Relaxed structures from a DFT study of interstitial La at the 30° Shockley partial in Si (Fd-3m)

They can include metastable forms and reference structures, such as a clean host or a free molecule. Learned potentials proposed many of the starting structures, and made any amorphous part.

The defect in the perfect supercell (LaSi576, charge -1), relaxed in r2SCAN:
577
Lattice="20.0042 -18.8602 0 20.0042 18.8602 0 0 0 15.3993" pbc="T T T"
Si 20.004 -18.855 0
Si 19.994 -16.501 0
Si 22.214 -15.721 0
Si 15.549 -13.36 -0.001
Si 22.199 -13.362 0.001
Si 17.769 -12.574 -0.001
Si 24.412 -12.584 0.001
Si 11.111 -10.217 -0.001
Si 17.766 -10.217 0
Si 24.349 -10.225 0.003
Si 13.332 -9.432 0
Si 19.982 -9.43 0.001
Si 26.485 -9.341 0.003
Si 13.335 -7.075 0
Si 19.995 -7.073 0.001
Si 26.644 -7.022 -0.001
Si 8.893 -6.286 0
Si 15.556 -6.287 0
Si 22.216 -6.284 0
Si 28.888 -6.292 -0.001
Si 8.893 -3.929 0
Si 15.559 -3.93 0.001
Si 22.224 -3.927 0
Si 28.893 -3.932 -0.001
Si 35.587 -3.897 -0.001
Si 4.439 -3.157 0
Si 11.116 -3.146 0.001
Si 17.781 -3.142 0.001
Si 24.444 -3.135 -0.001
Si 31.118 -3.14 -0.001
Si 4.425 -0.806 0
Si 11.119 -0.789 0.001
Si 17.784 -0.785 0.001
Si 24.447 -0.78 -0.001
Si 31.115 -0.785 -0.001
Si 37.79 -0.773 -0.001
Si 6.646 -0.029 0.001
Si 13.341 0 0.001
Si 20.006 0.002 0
Si 26.671 0.001 -0.001
Si 33.339 0.001 -0.001
Si 6.618 2.32 0
Si 13.348 2.357 0.001
Si 20.008 2.359 0
Si 26.671 2.358 -0.001
Si 33.336 2.358 -0.001
Si 8.878 2.958 0
Si 15.569 3.145 0.001
Si 22.229 3.146 0
Si 28.893 3.143 -0.001
Si 35.557 3.144 -0.001
Si 15.576 5.501 0.002
Si 22.234 5.503 0
Si 28.894 5.5 -0.001
Si 11.326 6.276 0.011
Si 17.797 6.286 0.001
Si 24.455 6.288 -0.001
Si 31.115 6.286 -0.001
Si 17.804 8.643 0
Si 24.457 8.645 -0.001
Si 20.022 9.43 0
Si 26.677 9.431 -0.001
Si 13.598 9.525 0.003
Si 20.009 11.786 -0.001
Si 26.675 11.788 -0.001
Si 13.388 11.862 -0.001
Si 15.606 12.617 0.001
Si 22.23 12.569 -0.001
Si 22.223 14.924 -0.001
Si 17.8 15.735 -0.002
Si 18.884 -15.716 1.926
Si 18.875 -13.36 1.927
Si 25.471 -13.397 1.947
Si 14.44 -12.575 1.924
Si 21.093 -12.574 1.93
Si 14.439 -10.218 1.925
Si 21.073 -10.217 1.937
Si 10.002 -9.43 1.923
Si 16.658 -9.43 1.926
Si 23.287 -9.43 1.939
Si 10.003 -7.073 1.924
Si 16.665 -7.073 1.926
Si 23.325 -7.072 1.926
Si 30.03 -7.028 1.932
Si 12.225 -6.288 1.924
Si 18.887 -6.286 1.926
Si 25.543 -6.264 1.932
Si 32.256 -6.263 1.93
Si 5.558 -3.931 1.926
Si 12.227 -3.932 1.925
Si 18.891 -3.929 1.925
Si 25.552 -3.912 1.93
Si 32.241 -3.91 1.923
Si 7.78 -3.146 1.926
Si 14.449 -3.143 1.925
Si 21.113 -3.142 1.925
Si 27.782 -3.142 1.923
Si 34.462 -3.13 1.925
Si 1.102 -0.793 1.926
Si 7.777 -0.789 1.928
Si 14.452 -0.786 1.927
Si 21.116 -0.784 1.925
Si 27.782 -0.785 1.924
Si 34.454 -0.777 1.925
Si 3.32 -0.014 1.927
Si 10.011 -0.024 1.937
Si 16.674 0.002 1.926
Si 23.337 0.004 1.925
Si 30.004 0.001 1.924
Si 36.675 0.006 1.924
Si 3.305 2.338 1.929
Si 16.677 2.359 1.927
Si 23.339 2.361 1.924
Si 30.003 2.358 1.924
Si 36.668 2.361 1.925
Si 5.524 3.115 1.931
Si 12.242 3.132 1.933
Si 18.899 3.145 1.926
Si 25.561 3.144 1.924
Si 32.225 3.144 1.924
Si 18.906 5.502 1.927
Si 25.564 5.501 1.924
Si 32.224 5.501 1.924
Si 14.498 6.286 1.944
Si 21.126 6.288 1.925
Si 27.784 6.287 1.923
Si 21.13 8.645 1.926
Si 27.786 8.644 1.923
Si 16.734 9.435 1.948
Si 23.349 9.431 1.924
Si 16.688 11.794 1.93
Si 23.344 11.787 1.924
Si 18.906 12.577 1.927
Si 25.565 12.572 1.925
Si 18.897 14.933 1.925
Si 21.116 15.713 1.926
Si 10.024 2.328 1.957
Si 12.29 5.489 1.967
Si 14.531 8.643 1.967
Si 10.126 9.503 1.984
Si 27.593 -10.172 2.096
Si 7.662 6.177 2.052
Si 11.109 -10.216 3.848
Si 13.329 -9.432 3.847
Si 13.334 -7.075 3.849
Si 8.893 -6.287 3.849
Si 15.555 -6.287 3.849
Si 35.567 -3.926 3.85
Si 17.78 -3.142 3.85
Si 31.12 -3.139 3.849
Si 31.116 -0.783 3.849
Si 20.005 0.002 3.85
Si 26.671 0.002 3.849
Si 33.338 0.003 3.85
Si 26.672 2.359 3.848
Si 33.334 2.359 3.85
Si 22.23 3.148 3.849
Si 28.893 3.144 3.848
Si 35.555 3.144 3.85
Si 22.235 5.504 3.85
Si 28.893 5.501 3.847
Si 24.456 6.288 3.849
Si 31.113 6.287 3.847
Si 24.459 8.645 3.848
Si 26.678 9.43 3.848
Si 26.676 11.787 3.85
Si 19.991 -16.505 3.852
Si 22.209 -15.721 3.855
Si 15.547 -13.36 3.85
Si 22.185 -13.364 3.864
Si 17.766 -12.574 3.852
Si 24.401 -12.581 3.869
Si 17.758 -10.217 3.856
Si 24.389 -10.224 3.865
Si 19.974 -9.43 3.859
Si 19.995 -7.072 3.852
Si 26.661 -7.024 3.86
Si 22.218 -6.285 3.851
Si 28.898 -6.274 3.859
Si 8.893 -3.931 3.851
Si 15.559 -3.929 3.85
Si 22.222 -3.926 3.85
Si 28.894 -3.92 3.851
Si 11.119 -3.154 3.854
Si 4.448 -3.144 3.851
Si 24.442 -3.131 3.854
Si 4.443 -0.787 3.851
Si 11.123 -0.801 3.86
Si 17.783 -0.785 3.85
Si 24.446 -0.777 3.852
Si 37.781 -0.786 3.85
Si 6.666 -0.003 3.853
Si 13.343 -0.005 3.854
Si 40.002 -0.001 3.851
Si 6.661 2.353 3.853
Si 13.348 2.352 3.858
Si 20.009 2.359 3.851
Si 8.893 3.12 3.865
Si 15.571 3.144 3.856
Si 8.896 5.47 3.889
Si 15.596 5.501 3.867
Si 11.114 6.281 3.851
Si 17.813 6.288 3.862
Si 11.163 8.641 3.884
Si 17.827 8.645 3.868
Si 13.378 9.436 3.865
Si 20.038 9.434 3.859
Si 13.349 11.791 3.853
Si 20.017 11.79 3.852
Si 15.57 12.576 3.852
Si 22.237 12.576 3.851
Si 22.231 14.932 3.851
Si 17.784 15.718 3.85
Si 26.577 -9.373 3.983
Si 18.88 -15.718 5.776
Si 18.867 -13.361 5.781
Si 25.55 -13.363 5.776
Si 14.433 -12.574 5.772
Si 21.083 -12.576 5.785
Si 14.431 -10.218 5.775
Si 21.081 -10.218 5.784
Si 27.796 -10.228 5.801
Si 10.001 -9.43 5.773
Si 16.648 -9.429 5.775
Si 23.3 -9.43 5.791
Si 10.003 -7.073 5.774
Si 16.662 -7.073 5.775
Si 23.328 -7.07 5.776
Si 30.013 -7.07 5.777
Si 12.226 -6.292 5.775
Si 18.884 -6.284 5.775
Si 25.548 -6.264 5.788
Si 32.237 -6.286 5.776
Si 5.56 -3.929 5.775
Si 12.23 -3.938 5.777
Si 18.889 -3.928 5.775
Si 25.554 -3.911 5.781
Si 32.23 -3.929 5.774
Si 7.782 -3.144 5.776
Si 14.45 -3.146 5.776
Si 21.111 -3.14 5.774
Si 27.781 -3.138 5.777
Si 34.453 -3.143 5.774
Si 1.109 -0.785 5.775
Si 7.781 -0.788 5.777
Si 14.453 -0.789 5.779
Si 21.115 -0.783 5.774
Si 27.781 -0.781 5.775
Si 34.448 -0.786 5.774
Si 3.331 0 5.775
Si 10.008 -0.013 5.781
Si 16.675 -0.001 5.777
Si 23.335 0.01 5.774
Si 30.004 0.002 5.774
Si 36.669 0 5.775
Si 10.011 2.341 5.784
Si 3.326 2.357 5.776
Si 16.68 2.356 5.779
Si 23.34 2.364 5.774
Si 30.002 2.359 5.774
Si 36.663 2.356 5.775
Si 5.549 3.14 5.778
Si 12.231 3.142 5.778
Si 18.901 3.144 5.777
Si 25.562 3.146 5.773
Si 32.222 3.144 5.774
Si 12.232 5.5 5.777
Si 18.915 5.501 5.783
Si 25.566 5.502 5.772
Si 32.219 5.501 5.773
Si 7.774 6.277 5.787
Si 14.46 6.284 5.778
Si 21.134 6.289 5.779
Si 27.786 6.288 5.772
Si 14.481 8.641 5.784
Si 21.144 8.646 5.779
Si 27.787 8.644 5.772
Si 10.013 9.434 5.785
Si 16.699 9.43 5.781
Si 23.359 9.432 5.777
Si 16.682 11.788 5.776
Si 23.348 11.789 5.775
Si 18.903 12.575 5.775
Si 25.567 12.575 5.775
Si 18.896 14.932 5.774
Si 21.118 15.718 5.775
Si 19.994 -16.503 7.699
Si 22.217 -15.718 7.7
Si 15.536 -13.361 7.698
Si 22.211 -13.361 7.7
Si 17.752 -12.574 7.698
Si 24.437 -12.579 7.7
Si 11.107 -10.216 7.699
Si 17.753 -10.217 7.699
Si 24.436 -10.221 7.7
Si 13.326 -9.433 7.699
Si 19.969 -9.427 7.699
Si 26.665 -9.43 7.699
Si 13.334 -7.077 7.7
Si 19.992 -7.07 7.7
Si 26.672 -7.069 7.7
Si 8.894 -6.287 7.7
Si 15.555 -6.288 7.7
Si 22.216 -6.283 7.7
Si 28.897 -6.285 7.7
Si 8.895 -3.93 7.7
Si 15.559 -3.931 7.7
Si 22.221 -3.925 7.7
Si 28.894 -3.927 7.699
Si 35.565 -3.93 7.699
Si 11.119 -3.153 7.7
Si 4.448 -3.142 7.699
Si 17.781 -3.143 7.7
Si 24.439 -3.124 7.699
Si 31.118 -3.143 7.699
Si 4.445 -0.785 7.7
Si 11.122 -0.799 7.701
Si 17.785 -0.787 7.701
Si 24.444 -0.771 7.699
Si 31.114 -0.786 7.699
Si 37.782 -0.786 7.699
Si 6.668 0 7.7
Si 13.341 -0.001 7.701
Si 20.006 0.001 7.7
Si 26.67 0.006 7.699
Si 33.336 0 7.699
Si 40.004 0 7.699
Si 6.667 2.357 7.701
Si 13.342 2.357 7.702
Si 20.012 2.358 7.7
Si 26.671 2.362 7.698
Si 33.331 2.356 7.698
Si 8.893 3.136 7.701
Si 15.566 3.143 7.701
Si 22.232 3.148 7.699
Si 28.892 3.146 7.698
Si 35.551 3.142 7.699
Si 8.894 5.494 7.702
Si 15.569 5.5 7.701
Si 22.244 5.504 7.699
Si 28.893 5.502 7.698
Si 11.12 6.284 7.703
Si 17.794 6.287 7.7
Si 24.462 6.288 7.699
Si 31.112 6.287 7.699
Si 11.128 8.642 7.702
Si 17.813 8.645 7.699
Si 24.467 8.645 7.699
Si 13.355 9.427 7.7
Si 20.03 9.432 7.698
Si 26.684 9.431 7.699
Si 13.345 11.786 7.7
Si 20.015 11.789 7.699
Si 26.678 11.788 7.699
Si 15.567 12.573 7.699
Si 22.235 12.575 7.699
Si 22.231 14.932 7.699
Si 17.783 15.717 7.699
Si 18.878 -15.719 9.621
Si 18.864 -13.362 9.617
Si 25.549 -13.363 9.625
Si 14.434 -12.575 9.625
Si 21.08 -12.576 9.612
Si 14.433 -10.218 9.624
Si 21.078 -10.218 9.614
Si 27.796 -10.226 9.598
Si 10.001 -9.43 9.626
Si 16.649 -9.43 9.624
Si 23.294 -9.43 9.607
Si 10.003 -7.073 9.625
Si 16.663 -7.073 9.625
Si 23.327 -7.07 9.623
Si 30.014 -7.07 9.623
Si 12.226 -6.292 9.624
Si 18.884 -6.284 9.625
Si 25.546 -6.264 9.611
Si 32.237 -6.286 9.623
Si 5.56 -3.929 9.623
Si 12.23 -3.938 9.623
Si 18.889 -3.928 9.626
Si 25.553 -3.91 9.617
Si 32.23 -3.928 9.624
Si 7.782 -3.144 9.624
Si 14.45 -3.146 9.625
Si 21.111 -3.141 9.625
Si 27.782 -3.137 9.622
Si 34.453 -3.143 9.623
Si 1.109 -0.786 9.623
Si 7.781 -0.788 9.624
Si 14.453 -0.789 9.624
Si 21.116 -0.783 9.625
Si 27.781 -0.781 9.622
Si 34.448 -0.786 9.623
Si 3.33 0 9.624
Si 10.008 -0.013 9.62
Si 16.675 0 9.625
Si 23.336 0.01 9.624
Si 30.004 0.002 9.623
Si 36.669 -0.001 9.622
Si 10.011 2.341 9.618
Si 3.325 2.357 9.624
Si 16.679 2.356 9.623
Si 23.34 2.365 9.624
Si 30.002 2.359 9.623
Si 36.663 2.356 9.622
Si 5.549 3.14 9.623
Si 12.23 3.143 9.626
Si 18.901 3.144 9.623
Si 25.562 3.146 9.624
Si 32.223 3.144 9.623
Si 12.231 5.501 9.632
Si 18.915 5.501 9.618
Si 25.567 5.502 9.625
Si 32.219 5.501 9.624
Si 7.773 6.278 9.615
Si 14.459 6.285 9.624
Si 21.133 6.289 9.62
Si 27.786 6.287 9.625
Si 14.486 8.643 9.614
Si 21.142 8.645 9.618
Si 27.788 8.644 9.625
Si 10.013 9.434 9.619
Si 16.702 9.431 9.616
Si 23.358 9.432 9.621
Si 16.682 11.788 9.622
Si 23.347 11.788 9.623
Si 18.903 12.575 9.622
Si 25.567 12.574 9.623
Si 18.897 14.932 9.622
Si 21.118 15.718 9.623
Si 26.567 -9.373 11.409
Si 19.99 -16.505 11.546
Si 22.207 -15.723 11.545
Si 15.547 -13.36 11.547
Si 22.179 -13.365 11.533
Si 17.766 -12.574 11.547
Si 24.393 -12.582 11.527
Si 17.759 -10.217 11.544
Si 24.383 -10.224 11.531
Si 19.975 -9.429 11.542
Si 19.994 -7.072 11.548
Si 26.66 -7.025 11.538
Si 8.893 -6.287 11.549
Si 22.217 -6.284 11.549
Si 28.898 -6.273 11.541
Si 8.893 -3.931 11.549
Si 22.223 -3.926 11.549
Si 28.894 -3.92 11.546
Si 35.567 -3.926 11.547
Si 11.119 -3.154 11.547
Si 4.448 -3.144 11.548
Si 24.442 -3.13 11.544
Si 31.12 -3.138 11.549
Si 4.442 -0.788 11.548
Si 11.122 -0.801 11.541
Si 24.446 -0.776 11.546
Si 31.116 -0.782 11.547
Si 37.781 -0.786 11.547
Si 6.665 -0.002 11.547
Si 13.342 -0.004 11.548
Si 20.005 0.002 11.55
Si 26.671 0.002 11.549
Si 33.339 0.003 11.548
Si 40.002 -0.002 11.547
Si 6.66 2.354 11.549
Si 13.348 2.353 11.545
Si 20.009 2.359 11.549
Si 26.672 2.359 11.549
Si 33.335 2.359 11.547
Si 8.893 3.122 11.537
Si 15.57 3.144 11.546
Si 22.23 3.148 11.549
Si 28.893 3.144 11.549
Si 35.556 3.144 11.547
Si 8.893 5.471 11.512
Si 15.594 5.502 11.536
Si 22.234 5.504 11.549
Si 28.893 5.501 11.55
Si 17.811 6.288 11.539
Si 24.456 6.288 11.549
Si 11.17 8.644 11.517
Si 17.825 8.645 11.532
Si 24.459 8.645 11.549
Si 13.382 9.436 11.531
Si 20.037 9.433 11.54
Si 26.678 9.43 11.549
Si 13.349 11.791 11.546
Si 20.017 11.79 11.546
Si 26.676 11.787 11.549
Si 15.57 12.577 11.546
Si 22.236 12.575 11.547
Si 22.23 14.931 11.547
Si 17.784 15.718 11.547
Si 11.11 -10.217 11.55
Si 13.329 -9.431 11.55
Si 13.334 -7.075 11.55
Si 15.555 -6.287 11.551
Si 15.559 -3.93 11.551
Si 17.78 -3.142 11.551
Si 17.783 -0.785 11.55
Si 11.111 6.284 11.557
Si 31.113 6.286 11.55
Si 27.566 -10.19 13.291
Si 7.633 6.156 13.338
Si 10.024 2.328 13.444
Si 12.285 5.491 13.445
Si 14.525 8.642 13.434
Si 10.162 9.525 13.416
Si 18.885 -15.715 13.473
Si 18.876 -13.359 13.472
Si 25.451 -13.408 13.451
Si 14.44 -12.575 13.473
Si 21.094 -12.573 13.471
Si 14.44 -10.218 13.474
Si 21.075 -10.216 13.466
Si 10.002 -9.43 13.475
Si 16.659 -9.431 13.474
Si 23.29 -9.43 13.463
Si 10.003 -7.073 13.474
Si 16.665 -7.073 13.474
Si 23.325 -7.072 13.474
Si 30.036 -7.016 13.467
Si 12.225 -6.289 13.475
Si 18.887 -6.287 13.475
Si 25.542 -6.264 13.466
Si 32.259 -6.256 13.468
Si 5.557 -3.931 13.473
Si 12.227 -3.932 13.475
Si 18.891 -3.929 13.475
Si 25.552 -3.911 13.467
Si 32.246 -3.905 13.474
Si 7.78 -3.146 13.474
Si 14.449 -3.143 13.476
Si 21.113 -3.141 13.475
Si 27.782 -3.142 13.475
Si 34.466 -3.126 13.473
Si 1.099 -0.796 13.473
Si 7.777 -0.789 13.473
Si 14.451 -0.786 13.475
Si 21.116 -0.784 13.474
Si 27.782 -0.785 13.474
Si 34.456 -0.774 13.472
Si 3.317 -0.019 13.472
Si 10.01 -0.023 13.464
Si 16.674 0.002 13.475
Si 23.337 0.005 13.474
Si 30.005 0.001 13.473
Si 36.676 0.007 13.472
Si 3.3 2.331 13.47
Si 16.677 2.359 13.474
Si 23.339 2.361 13.473
Si 30.003 2.358 13.473
Si 36.669 2.362 13.473
Si 5.516 3.108 13.47
Si 12.241 3.134 13.47
Si 18.899 3.145 13.474
Si 25.561 3.144 13.474
Si 32.225 3.143 13.473
Si 18.905 5.502 13.473
Si 25.564 5.501 13.474
Si 32.224 5.5 13.473
Si 14.495 6.285 13.46
Si 21.126 6.288 13.474
Si 27.784 6.287 13.474
Si 21.13 8.645 13.473
Si 27.786 8.644 13.474
Si 16.73 9.434 13.454
Si 23.349 9.43 13.473
Si 16.687 11.793 13.469
Si 23.343 11.787 13.473
Si 18.905 12.575 13.471
Si 25.565 12.573 13.473
Si 18.895 14.931 13.471
Si 21.114 15.711 13.472
Si 8.79 5.244 15.39
La 8.932 7.857 15.374
Si 11.482 8.75 15.394
